Relaxed structures from a DFT study of P on Si's site next to interstitial H in Si3N4 (P63/m)

They can include metastable forms and reference structures, such as a clean host or a free molecule. Learned potentials proposed many of the starting structures, and made any amorphous part.

A periodic cell (HN96PSi71), relaxed in HSE06:
169
Lattice="0 -13.173 0 11.4082 -6.5865 0 -3.8027 6.5865 11.6245" pbc="T T T"
N 8.709 -15.451 0.726
H 4.577 -15.098 0.727
Si 10.045 -14.333 0.727
P 6.643 -13.895 0.725
N 5.207 -12.935 0.725
N 1.36 -11.2 0.726
N 8.986 -11.181 0.726
Si -0.224 -10.498 0.726
Si 7.395 -10.493 0.724
N 0.011 -8.787 0.728
N 4.818 -8.753 0.728
N 7.604 -8.779 0.722
Si 1.592 -8.103 0.732
Si 9.198 -8.112 0.719
Si 6.225 -7.74 0.725
N 1.382 -6.386 0.73
N 9.013 -6.385 0.723
N 5.168 -4.625 0.725
Si 3.56 -3.969 0.727
N 3.64 -2.28 0.727
N 0.968 -2.163 0.724
Si 2.378 -1.155 0.725
N 6.383 -14.974 2.114
N 10.386 -17.591 2.184
Si 7.879 -15.886 2.194
N 2.38 -13.369 2.174
N 9.99 -13.386 2.18
Si 5.153 -11.966 2.185
Si 9.809 -11.656 2.178
Si 2.191 -11.65 2.178
N 3.777 -10.955 2.168
N 6.58 -10.979 2.181
Si 4.006 -9.24 2.181
N 10.024 -8.559 2.182
N 2.428 -8.538 2.189
N 6.195 -6.795 2.18
Si 1.364 -5.447 2.191
Si 8.986 -5.443 2.181
Si 6.004 -5.073 2.174
N 2.782 -4.466 2.194
N -0.008 -4.396 2.187
N 7.597 -4.404 2.185
Si 0.2 -2.679 2.181
N 8.68 -15.394 3.646
Si 5.424 -14.654 3.552
Si 10.046 -14.33 3.639
N 5.194 -12.939 3.614
N 1.371 -11.2 3.636
N 8.977 -11.207 3.634
Si -0.215 -10.499 3.638
Si 7.396 -10.494 3.635
N 0.011 -8.787 3.638
N 4.818 -8.757 3.636
N 7.604 -8.779 3.638
Si 9.196 -8.107 3.635
Si 6.224 -7.74 3.635
N 1.389 -6.389 3.648
N 9.014 -6.382 3.637
N 5.188 -4.602 3.627
Si 3.596 -3.907 3.621
N 1.032 -2.182 3.627
N 3.836 -2.19 3.59
Si 2.44 -1.157 3.616
Si 1.595 -8.108 3.652
N 6.247 -1.947 5.033
Si 5.181 -12.012 5.08
Si 2.212 -11.655 5.084
N 3.801 -10.973 5.081
N 6.587 -10.995 5.084
Si 4.013 -9.258 5.091
N 2.43 -8.552 5.109
N -1.404 -6.793 5.089
N 6.195 -6.788 5.085
Si 1.383 -5.431 5.092
Si 8.989 -5.43 5.089
Si -1.588 -5.067 5.086
Si 6.018 -5.061 5.083
N 0.003 -4.389 5.09
N 2.788 -4.407 5.079
N 7.608 -4.388 5.089
Si 0.219 -2.673 5.082
Si 7.827 -2.673 5.082
N -1.369 -1.969 5.084
N 2.402 -0.208 5.075
N -1.014 2.172 5.094
N 8.629 -15.346 6.538
N 5.214 -12.968 6.525
N 1.379 -11.203 6.54
N 8.983 -11.206 6.539
Si -0.206 -10.498 6.546
Si 7.398 -10.499 6.537
N 4.824 -8.76 6.54
N 7.609 -8.781 6.538
Si 9.201 -8.105 6.538
Si -1.374 -7.741 6.545
Si 6.227 -7.739 6.538
N 1.415 -6.378 6.549
N 9.017 -6.379 6.54
N 5.181 -4.612 6.536
Si 3.595 -3.908 6.532
N 1.026 -2.173 6.537
N 3.811 -2.194 6.519
Si 5.405 -1.52 6.502
Si 2.43 -1.152 6.531
N 0.008 -8.782 6.557
Si 1.6 -8.104 6.574
Si 5.185 -12.02 7.98
N 3.806 -10.977 7.983
N 6.59 -11.004 7.985
Si 4.022 -9.261 7.995
N 2.443 -8.535 8.043
N -1.399 -6.795 8
N 6.197 -6.79 7.991
Si 1.38 -5.424 7.994
Si -1.59 -5.069 7.994
Si 6.016 -5.063 7.99
N -0.001 -4.386 7.994
N 2.785 -4.405 7.986
N 7.608 -4.387 7.991
Si 0.214 -2.671 7.988
Si 7.823 -2.671 7.989
N -1.369 -1.966 7.99
N 6.235 -1.967 7.969
N 2.395 -0.203 7.987
Si -2.42 1.158 7.993
Si 2.216 1.523 7.992
N -1.014 2.179 8
Si 7.39 -10.5 9.44
N 4.877 -8.808 9.43
N 7.616 -8.787 9.445
Si 6.242 -7.743 9.44
N -2.432 -4.614 9.441
N 5.174 -4.619 9.443
Si 3.593 -3.907 9.437
N 1.018 -2.171 9.444
N 3.802 -2.193 9.429
Si -2.208 -1.52 9.441
Si 5.394 -1.522 9.424
Si 2.423 -1.153 9.439
N -2.416 0.198 9.436
N 5.211 0.203 9.433
N 1.385 1.983 9.448
N -2.772 4.406 9.445
N 0.033 -8.777 9.488
Si 1.621 -8.067 9.524
Si -1.363 -7.743 9.459
N 1.393 -6.351 9.46
Si -0.206 2.679 9.457
Si 5.183 -12.031 10.89
N 3.794 -10.992 10.888
N 6.583 -11.006 10.892
Si 4.076 -9.3 10.882
N -1.423 -6.782 10.901
N 6.186 -6.799 10.899
Si 1.351 -5.379 10.889
Si -1.611 -5.063 10.899
Si 6.006 -5.069 10.899
N -0.026 -4.368 10.908
N 2.777 -4.392 10.891
N 7.597 -4.396 10.892
Si 0.205 -2.654 10.899
Si 7.805 -2.678 10.891
N -1.373 -1.951 10.9
N 6.221 -1.972 10.88
N 2.392 -0.209 10.895
Si -2.439 1.14 10.892
Si 2.201 1.513 10.901
N -1.021 2.121 10.884
N 2.58 -8.387 10.962

A periodic cell (HN96PSi71, charge +1, net moment 1 μB), relaxed in HSE06:
169
Lattice="0 -13.173 0 11.4082 -6.5865 0 -3.8027 6.5865 11.6245" pbc="T T T"
N 8.628 -15.357 0.728
Si 5.393 -14.719 0.725
Si 10.029 -14.336 0.725
N 5.223 -12.982 0.727
N 1.384 -11.199 0.725
N 8.923 -11.173 0.728
Si -0.209 -10.505 0.724
P 7.407 -10.493 0.726
N 7.603 -8.855 0.723
N -0.001 -8.787 0.723
N 4.817 -8.767 0.725
Si 1.59 -8.109 0.727
Si 9.221 -8.117 0.724
Si 6.205 -7.748 0.726
N 1.405 -6.384 0.727
N 8.993 -6.407 0.724
N 5.169 -4.629 0.726
Si 3.584 -3.918 0.727
N 1.016 -2.17 0.726
N 3.798 -2.201 0.725
Si 2.424 -1.154 0.725
N 6.61 -10.954 2.103
N 10.391 -17.598 2.173
Si 7.819 -15.859 2.179
N 6.217 -15.181 2.178
N 2.402 -13.377 2.178
N 10.014 -13.372 2.172
H 7.606 -13.207 2.231
Si 5.177 -12.028 2.162
Si 2.214 -11.653 2.18
Si 9.815 -11.653 2.196
N 3.815 -10.977 2.175
Si 4.008 -9.257 2.182
N 2.427 -8.556 2.18
N 10.029 -8.569 2.179
N 6.209 -6.804 2.173
Si 1.376 -5.436 2.18
Si 8.985 -5.441 2.178
Si 6.012 -5.071 2.177
N -0.012 -4.391 2.165
N 2.773 -4.408 2.183
N 7.606 -4.402 2.176
Si 0.216 -2.675 2.179
N 8.627 -15.353 3.629
Si 5.397 -14.699 3.629
Si 10.029 -14.331 3.632
N 5.241 -12.959 3.615
N 1.379 -11.201 3.63
N 8.974 -11.201 3.631
Si -0.211 -10.503 3.629
Si 7.408 -10.475 3.632
N -0.001 -8.785 3.625
N 4.828 -8.769 3.63
N 7.609 -8.773 3.616
Si 1.59 -8.107 3.635
Si 9.205 -8.099 3.637
Si 6.222 -7.738 3.636
N 1.404 -6.381 3.635
N 9.018 -6.381 3.634
N 5.172 -4.628 3.629
Si 3.589 -3.912 3.635
N 1.017 -2.175 3.631
N 3.803 -2.193 3.635
Si 2.422 -1.154 3.633
Si 5.184 -12.016 5.078
Si 2.21 -11.652 5.086
N 3.804 -10.979 5.079
N 6.586 -10.988 5.063
Si 4.013 -9.262 5.087
N 2.43 -8.554 5.086
N -1.412 -6.792 5.082
N 6.195 -6.792 5.086
Si 1.381 -5.432 5.09
Si 8.987 -5.429 5.087
Si -1.591 -5.069 5.091
Si 6.011 -5.066 5.085
N -0.003 -4.391 5.081
N 2.781 -4.407 5.092
N 7.603 -4.391 5.085
Si 0.212 -2.675 5.086
Si 7.818 -2.676 5.085
N -1.375 -1.972 5.086
N 6.232 -1.97 5.082
N 2.397 -0.205 5.084
N -1.018 2.175 5.084
N 8.625 -15.348 6.538
N 5.218 -12.965 6.529
N 1.375 -11.202 6.539
N 8.976 -11.204 6.536
Si -0.211 -10.497 6.537
Si 7.393 -10.495 6.533
N 0.002 -8.78 6.536
N 4.823 -8.765 6.538
N 7.606 -8.78 6.533
Si 1.593 -8.106 6.541
Si 9.198 -8.104 6.54
Si -1.38 -7.742 6.538
Si 6.223 -7.742 6.54
N 1.413 -6.378 6.546
N 9.014 -6.379 6.54
N 5.173 -4.617 6.539
Si 3.59 -3.907 6.544
N 1.02 -2.176 6.539
N 3.804 -2.193 6.546
Si 5.397 -1.518 6.534
Si 2.422 -1.154 6.538
Si 5.184 -12.017 7.985
N 3.802 -10.979 7.991
N 6.587 -10.997 7.985
Si 4.014 -9.263 7.992
N 2.431 -8.555 7.993
N -1.406 -6.791 7.991
N 6.191 -6.792 7.994
Si 1.381 -5.428 7.997
Si -1.594 -5.067 7.991
Si 6.015 -5.068 7.985
N -0.001 -4.392 7.994
N 2.782 -4.401 8.012
N 7.603 -4.391 7.998
Si 0.209 -2.675 7.99
Si 7.818 -2.675 7.989
N -1.375 -1.969 7.993
N 6.231 -1.972 7.989
N 2.395 -0.206 7.992
Si -2.421 1.156 7.992
Si 2.209 1.521 7.992
N -1.02 2.179 7.992
Si 7.392 -10.5 9.443
N 0.006 -8.778 9.445
N 4.821 -8.766 9.447
N 7.6 -8.781 9.449
Si 1.6 -8.108 9.448
Si -1.378 -7.741 9.443
Si 6.219 -7.742 9.445
N -2.426 -4.613 9.445
N 5.171 -4.618 9.445
Si 3.607 -3.894 9.444
N 1.025 -2.183 9.447
Si -2.216 -1.52 9.444
Si 5.401 -1.515 9.438
Si 2.42 -1.153 9.441
N -2.401 0.206 9.446
N 5.215 0.204 9.439
N 1.372 1.961 9.449
Si -0.211 2.676 9.445
N -2.783 4.411 9.446
N 1.444 -6.37 9.461
N 3.806 -2.19 9.462
Si 5.181 -12.027 10.894
N 3.802 -10.986 10.901
N 6.587 -11.011 10.898
Si 4.017 -9.27 10.899
N 2.431 -8.567 10.9
N -1.399 -6.79 10.897
N 6.177 -6.786 10.905
Si 1.374 -5.443 10.915
Si -1.588 -5.066 10.895
Si 6.011 -5.067 10.882
N 0.013 -4.39 10.9
N 7.592 -4.393 10.914
Si 0.204 -2.669 10.894
Si 7.822 -2.676 10.896
N -1.377 -1.97 10.897
N 6.227 -1.983 10.895
N 2.407 -0.218 10.904
Si -2.425 1.151 10.899
Si 2.21 1.515 10.9
N -1.029 2.179 10.897
N 2.822 -4.394 10.973

A periodic cell (HN96PSi71, charge +2), relaxed in HSE06:
169
Lattice="0 -13.173 0 11.4082 -6.5865 0 -3.8027 6.5865 11.6245" pbc="T T T"
N 8.622 -15.345 0.727
Si 5.489 -14.641 0.705
Si 10.033 -14.326 0.725
N 5.22 -12.957 0.717
N 1.37 -11.217 0.731
N 8.98 -11.202 0.727
Si -0.214 -10.495 0.727
Si 7.393 -10.498 0.725
N 0.006 -8.778 0.728
N 4.821 -8.765 0.728
N 7.6 -8.782 0.73
Si 1.6 -8.112 0.729
Si 9.189 -8.106 0.725
Si 6.22 -7.745 0.726
N 1.446 -6.369 0.74
N 9.01 -6.381 0.729
N 5.181 -4.629 0.722
Si 3.605 -3.993 0.712
N 1.009 -2.184 0.725
Si 2.332 -1.102 0.709
N 3.805 -2.193 0.859
H 3.808 -2.189 1.911
N 10.379 -17.577 2.18
Si 7.836 -15.855 2.181
N 6.23 -15.15 2.178
N 2.401 -13.393 2.187
N 10.012 -13.377 2.179
Si 5.185 -12.013 2.181
Si 9.813 -11.654 2.178
Si 2.21 -11.644 2.184
N 3.803 -10.986 2.18
N 6.59 -11.008 2.181
Si 4.017 -9.266 2.18
N 2.43 -8.569 2.18
N 10.027 -8.555 2.18
N 6.177 -6.789 2.186
Si 1.358 -5.452 2.196
Si 8.989 -5.438 2.182
Si 6.024 -5.078 2.166
N 0.01 -4.39 2.179
N 7.595 -4.393 2.194
Si 0.188 -2.674 2.182
N 2.827 -4.403 2.251
N 8.623 -15.342 3.633
Si 5.442 -14.687 3.648
Si 10.034 -14.325 3.633
N 5.189 -12.989 3.631
N 1.366 -11.215 3.633
N 8.988 -11.199 3.632
Si -0.219 -10.501 3.635
Si 7.397 -10.501 3.633
N 0 -8.786 3.636
N 4.822 -8.77 3.632
N 7.602 -8.783 3.631
Si 1.595 -8.131 3.633
Si 9.19 -8.107 3.636
Si 6.22 -7.751 3.635
N 1.423 -6.394 3.632
N 9.011 -6.383 3.635
N 5.126 -4.591 3.632
P 3.612 -3.939 3.642
N 3.8 -2.271 3.584
N 1.01 -2.186 3.633
Si 2.374 -1.15 3.649
N 2.824 -4.394 5.009
Si 5.182 -12.02 5.091
Si 2.209 -11.65 5.086
N 3.802 -10.985 5.082
N 6.588 -11.009 5.08
Si 4.017 -9.268 5.086
N 2.429 -8.569 5.084
N -1.396 -6.79 5.086
N 6.177 -6.787 5.079
Si 1.367 -5.446 5.069
Si 8.987 -5.436 5.087
Si -1.591 -5.067 5.087
Si 6.019 -5.072 5.109
N 0.012 -4.39 5.08
N 7.596 -4.393 5.07
Si 0.197 -2.672 5.095
Si 7.829 -2.679 5.088
N -1.378 -1.969 5.087
N 6.23 -1.985 5.09
N 2.404 -0.215 5.083
N -1.029 2.183 5.09
N 8.626 -15.348 6.538
N 5.212 -12.968 6.54
N 1.369 -11.211 6.536
N 8.983 -11.202 6.537
Si -0.212 -10.495 6.54
Si 7.393 -10.5 6.536
N 4.819 -8.764 6.537
N 7.601 -8.782 6.53
Si 1.6 -8.108 6.533
Si 9.192 -8.106 6.542
Si -1.378 -7.74 6.538
Si 6.22 -7.744 6.539
N 1.446 -6.37 6.521
N 9.011 -6.379 6.541
N 5.173 -4.617 6.538
Si 3.611 -3.894 6.542
N 1.025 -2.185 6.536
N 3.806 -2.189 6.5
Si 5.401 -1.511 6.546
Si 2.417 -1.154 6.546
N 0.006 -8.777 6.555
Si 5.185 -12.015 7.994
N 3.8 -10.978 7.993
N 6.587 -10.996 7.99
Si 4.015 -9.263 7.99
N 2.425 -8.559 7.99
N -1.4 -6.793 7.992
N 6.195 -6.792 7.989
Si 1.382 -5.425 7.981
Si -1.592 -5.065 7.991
Si 6.016 -5.071 7.999
N 0.001 -4.392 7.986
N 2.784 -4.4 7.969
N 7.604 -4.39 7.988
Si 0.209 -2.675 7.993
Si 7.815 -2.676 7.989
N -1.374 -1.968 7.991
N 6.229 -1.973 7.992
N 2.394 -0.207 7.991
Si -2.422 1.156 7.994
Si 2.211 1.519 7.987
N -1.021 2.186 7.999
Si 7.393 -10.495 9.442
N 4.823 -8.761 9.443
N 7.608 -8.78 9.443
Si 1.595 -8.098 9.434
Si -1.387 -7.743 9.438
Si 6.229 -7.741 9.442
N 1.415 -6.376 9.435
N -2.429 -4.617 9.444
N 5.174 -4.618 9.443
Si 3.593 -3.907 9.437
N 1.02 -2.178 9.444
N 3.803 -2.194 9.431
Si -2.209 -1.521 9.445
Si 5.393 -1.516 9.444
Si 2.42 -1.158 9.443
N 5.212 0.207 9.446
N 1.373 1.969 9.445
Si -0.207 2.675 9.443
N -2.785 4.409 9.445
N 0.001 -8.779 9.515
N -2.388 0.208 9.45
Si 5.191 -12.022 10.898
N 3.805 -10.981 10.905
N 6.586 -10.992 10.899
Si 4.032 -9.271 10.892
N 2.433 -8.564 10.888
N -1.407 -6.787 10.892
N 6.202 -6.792 10.898
Si 1.383 -5.415 10.881
Si 6.005 -5.07 10.897
Si -1.593 -5.048 10.894
N 0 -4.388 10.898
N 2.786 -4.407 10.89
N 7.6 -4.393 10.901
Si 0.212 -2.67 10.897
Si 7.8 -2.68 10.886
N -1.374 -1.97 10.899
N 6.226 -1.969 10.898
N 2.391 -0.21 10.898
Si -2.438 1.149 10.898
Si 2.225 1.508 10.88
N -1.027 2.185 10.911

A periodic cell (HN96PSi71, charge -2), relaxed in HSE06:
169
Lattice="0 -13.173 0 11.4082 -6.5865 0 -3.8027 6.5865 11.6245" pbc="T T T"
H 4.628 -15.11 0.478
N 8.704 -15.484 0.719
Si 10.013 -14.359 0.724
N 5.139 -12.91 0.696
N 1.394 -11.191 0.732
N 8.967 -11.17 0.731
Si -0.2 -10.5 0.729
Si 7.368 -10.455 0.734
N 0.016 -8.784 0.727
N 4.819 -8.747 0.719
N 7.613 -8.748 0.707
Si 1.604 -8.112 0.728
Si 9.207 -8.105 0.73
Si 6.22 -7.726 0.718
N 1.395 -6.388 0.724
N 9.049 -6.385 0.739
N 5.161 -4.653 0.728
Si 3.579 -3.95 0.717
N 3.691 -2.266 0.705
N 0.992 -2.172 0.729
Si 2.418 -1.157 0.722
P 6.716 -13.52 1.308
N 10.407 -17.597 2.185
Si 7.847 -15.883 2.175
N 6.362 -15.007 2.225
N 2.368 -13.378 2.176
N 9.991 -13.39 2.176
Si 5.288 -12.055 2.202
Si 9.79 -11.661 2.176
Si 2.249 -11.648 2.183
N 3.831 -10.988 2.218
N 6.507 -10.766 2.202
Si 4.044 -9.291 2.186
N 2.452 -8.554 2.174
N 10.031 -8.559 2.192
N 6.198 -6.795 2.184
Si 1.364 -5.44 2.176
Si 8.998 -5.432 2.182
Si 6.007 -5.072 2.171
N -0.018 -4.399 2.181
N 2.776 -4.443 2.183
N 7.601 -4.415 2.198
Si 0.208 -2.681 2.181
N 8.683 -15.408 3.647
Si 5.412 -14.658 3.625
Si 10.039 -14.341 3.631
N 1.384 -11.199 3.634
N 8.954 -11.202 3.63
Si -0.199 -10.5 3.633
Si 7.377 -10.452 3.64
N 0.018 -8.784 3.624
N 4.817 -8.737 3.648
Si 1.607 -8.108 3.619
Si 9.208 -8.093 3.643
Si 6.224 -7.731 3.64
N 1.395 -6.385 3.628
N 9.032 -6.372 3.639
N 5.182 -4.61 3.63
Si 3.592 -3.907 3.618
N 1.032 -2.185 3.63
N 3.821 -2.199 3.623
Si 2.443 -1.151 3.62
N 5.106 -12.959 3.713
N 7.621 -8.745 3.675
Si 5.159 -12.004 5.115
Si 2.21 -11.65 5.088
N 3.789 -10.955 5.125
N 6.575 -10.982 5.095
Si 4.011 -9.245 5.096
N 2.429 -8.541 5.075
N -1.417 -6.792 5.081
N 6.197 -6.781 5.095
Si 1.376 -5.429 5.075
Si 8.992 -5.425 5.088
Si -1.603 -5.066 5.077
Si 6.016 -5.058 5.086
N -0.008 -4.389 5.073
N 2.783 -4.41 5.077
N 7.608 -4.39 5.095
Si 0.221 -2.676 5.082
Si 7.824 -2.671 5.084
N -1.361 -1.963 5.092
N 6.241 -1.964 5.097
N 2.379 -0.206 5.084
N -1.009 2.172 5.088
N 8.626 -15.35 6.545
N 1.368 -11.209 6.54
N 8.979 -11.2 6.535
Si -0.21 -10.495 6.542
Si 7.39 -10.497 6.544
N -0.003 -8.779 6.521
N 4.824 -8.755 6.545
N 7.609 -8.779 6.55
Si 1.592 -8.099 6.529
Si 9.201 -8.106 6.541
Si -1.381 -7.74 6.538
Si 6.223 -7.739 6.546
N 1.399 -6.373 6.521
N 9.015 -6.381 6.536
N 5.175 -4.615 6.54
Si 3.59 -3.907 6.532
N 1.028 -2.182 6.536
N 3.808 -2.192 6.53
Si 5.401 -1.512 6.54
Si 2.427 -1.152 6.533
N 5.212 -12.96 6.566
Si 5.18 -12.012 8.012
N 3.799 -10.975 8.005
N 6.593 -11.002 7.998
Si 4 -9.248 8.007
N 2.425 -8.542 7.952
N -1.418 -6.791 7.989
N 6.202 -6.789 7.997
Si 1.384 -5.443 7.986
Si -1.588 -5.066 7.989
Si 6.01 -5.068 7.996
N 0.003 -4.392 7.976
N 2.783 -4.405 7.982
N 7.602 -4.391 7.991
Si 0.219 -2.679 7.99
Si 7.818 -2.675 7.996
N -1.365 -1.967 7.989
N 6.231 -1.975 7.995
N 2.402 -0.207 7.984
Si -2.425 1.155 7.989
Si 2.209 1.521 7.994
N -1.027 2.174 7.986
Si 7.4 -10.498 9.448
N -0.007 -8.79 9.417
N 4.87 -8.801 9.432
N 7.618 -8.784 9.449
Si 6.225 -7.754 9.448
Si -1.37 -7.749 9.447
N 1.411 -6.386 9.421
N -2.421 -4.608 9.438
N 5.17 -4.619 9.446
Si 3.584 -3.909 9.444
N 1.023 -2.171 9.439
N 3.803 -2.192 9.434
Si -2.205 -1.523 9.443
Si 5.395 -1.524 9.446
Si 2.424 -1.145 9.446
N -2.411 0.197 9.433
N 1.352 1.928 9.432
Si -0.211 2.674 9.445
N -2.786 4.405 9.449
Si 1.625 -8.139 9.481
N 5.23 0.198 9.453
N 2.432 -8.728 10.77
Si 5.204 -12.028 10.908
N 3.832 -11.019 10.906
N 6.62 -11.026 10.899
Si 3.971 -9.277 10.881
N -1.433 -6.789 10.891
N 6.185 -6.802 10.905
Si 1.368 -5.442 10.878
Si -1.589 -5.065 10.897
Si 5.993 -5.075 10.908
N -0.008 -4.381 10.873
N 2.773 -4.387 10.892
N 7.591 -4.402 10.897
Si 0.217 -2.674 10.896
Si 7.813 -2.684 10.901
N -1.364 -1.957 10.893
N 6.229 -1.977 10.898
N 2.393 -0.194 10.891
Si -2.436 1.141 10.891
Si 2.222 1.555 10.892
N -1.025 2.127 10.882

A periodic cell (HN96PSi71, charge +2), relaxed in HSE06:
169
Lattice="0 -13.173 0 11.4082 -6.5865 0 -3.8027 6.5865 11.6245" pbc="T T T"
N 8.641 -15.357 0.724
Si 5.357 -14.687 0.651
Si 10.044 -14.321 0.72
N 5.231 -12.967 0.724
N 1.378 -11.2 0.727
N 8.925 -11.173 0.726
Si -0.209 -10.496 0.722
P 7.412 -10.498 0.723
N 7.603 -8.86 0.727
N 0.003 -8.779 0.726
N 4.821 -8.77 0.724
Si 1.594 -8.102 0.724
Si 9.223 -8.124 0.727
Si 6.206 -7.754 0.722
N 1.403 -6.379 0.726
N 8.997 -6.411 0.724
N 5.189 -4.597 0.732
Si 3.586 -3.925 0.727
N 1.023 -2.171 0.729
N 3.808 -2.202 0.747
Si 2.417 -1.146 0.729
N 6.627 -10.989 2.103
N 10.371 -17.574 2.174
Si 7.943 -15.944 2.179
N 6.348 -14.976 2.176
H 6.862 -14.084 2.171
N 2.412 -13.371 2.18
N 9.971 -13.367 2.171
Si 5.158 -12.002 2.161
Si 2.206 -11.646 2.18
Si 9.818 -11.643 2.196
N 3.805 -10.965 2.175
Si 4.006 -9.244 2.181
N 10.033 -8.571 2.182
N 2.429 -8.547 2.178
N 6.203 -6.813 2.171
Si 8.998 -5.464 2.18
Si 1.377 -5.435 2.179
Si 6.003 -5.097 2.176
N -0.009 -4.389 2.165
N 2.781 -4.411 2.182
N 7.599 -4.426 2.176
Si 0.219 -2.675 2.181
N 8.639 -15.352 3.632
Si 10.044 -14.316 3.635
N 5.253 -12.944 3.616
N 1.372 -11.202 3.63
N 8.975 -11.202 3.632
Si -0.212 -10.494 3.633
Si 7.412 -10.477 3.635
N 0.002 -8.777 3.621
N 4.831 -8.771 3.628
N 7.611 -8.775 3.612
Si 1.594 -8.101 3.632
Si 9.208 -8.106 3.64
Si 6.224 -7.743 3.639
N 1.402 -6.376 3.633
N 9.024 -6.385 3.637
N 5.192 -4.595 3.621
Si 3.591 -3.918 3.634
N 1.025 -2.175 3.631
N 3.813 -2.193 3.614
Si 2.415 -1.147 3.631
Si 5.362 -14.667 3.702
Si 5.188 -11.998 5.092
Si 2.21 -11.65 5.086
N 3.803 -10.974 5.077
N 6.59 -10.983 5.067
Si 4.015 -9.257 5.085
N 2.433 -8.55 5.08
N -1.411 -6.786 5.084
N 6.195 -6.786 5.08
Si 1.382 -5.427 5.088
Si 8.995 -5.429 5.09
Si -1.588 -5.061 5.094
Si 6.019 -5.061 5.085
N 0.002 -4.387 5.08
N 2.788 -4.405 5.088
N 7.611 -4.387 5.078
Si 0.215 -2.672 5.09
Si 7.829 -2.677 5.096
N -1.371 -1.971 5.088
N 6.24 -1.963 5.093
N 2.408 -0.204 5.082
N -1.018 2.185 5.084
N 8.629 -15.342 6.541
N 5.223 -12.96 6.532
N 1.377 -11.201 6.538
N 8.98 -11.199 6.539
Si -0.207 -10.492 6.539
Si 7.399 -10.487 6.537
N 0.006 -8.775 6.535
N 4.828 -8.762 6.534
N 7.609 -8.773 6.53
Si 1.597 -8.1 6.533
Si 9.202 -8.1 6.541
Si -1.373 -7.736 6.541
Si 6.227 -7.736 6.537
N 1.417 -6.373 6.542
N 9.019 -6.375 6.54
N 5.181 -4.608 6.535
Si 3.596 -3.904 6.543
N 1.025 -2.172 6.539
N 3.81 -2.188 6.539
Si 2.425 -1.15 6.54
Si 5.4 -1.512 6.556
Si 5.189 -12.01 7.99
N 3.806 -10.974 7.993
N 6.59 -10.99 7.987
Si 4.021 -9.26 7.985
N 2.437 -8.551 7.983
N -1.399 -6.787 7.994
N 6.194 -6.786 7.991
Si 1.385 -5.421 7.991
Si -1.59 -5.061 7.993
Si 6.021 -5.063 7.983
N 0.003 -4.386 7.995
N 2.787 -4.396 8.009
N 7.609 -4.386 7.996
Si 0.213 -2.67 7.991
Si 7.825 -2.672 7.995
N -1.371 -1.965 7.994
N 6.237 -1.968 7.998
N 2.4 -0.201 7.993
Si -2.416 1.16 7.993
Si 2.214 1.524 7.991
N -1.015 2.185 7.994
Si 7.396 -10.495 9.444
N 4.825 -8.76 9.443
Si 1.604 -8.101 9.425
Si -1.373 -7.736 9.444
Si 6.225 -7.736 9.441
N -2.424 -4.612 9.448
N 5.176 -4.611 9.442
Si 3.612 -3.888 9.44
N 1.029 -2.18 9.447
Si -2.212 -1.515 9.442
Si 5.405 -1.511 9.445
Si 2.422 -1.148 9.441
N -2.398 0.211 9.446
N 5.219 0.208 9.442
Si -0.205 2.679 9.444
N -2.776 4.415 9.449
N 0.013 -8.773 9.453
N 7.604 -8.776 9.45
N 1.449 -6.364 9.456
N 3.809 -2.184 9.464
N 1.379 1.968 9.451
Si 5.189 -12.026 10.895
N 3.809 -10.983 10.908
N 6.587 -11.002 10.9
Si 4.029 -9.273 10.887
N 2.44 -8.559 10.887
N -1.388 -6.788 10.902
N 6.177 -6.779 10.902
Si 1.377 -5.426 10.9
Si -1.589 -5.063 10.896
Si 6.016 -5.059 10.877
N 0.013 -4.385 10.902
N 7.598 -4.388 10.914
Si 0.204 -2.664 10.891
Si 7.827 -2.673 10.897
N -1.374 -1.965 10.897
N 6.231 -1.983 10.899
N 2.407 -0.213 10.908
Si -2.423 1.155 10.898
Si 2.218 1.519 10.898
N -1.021 2.181 10.899
N 2.827 -4.392 10.97
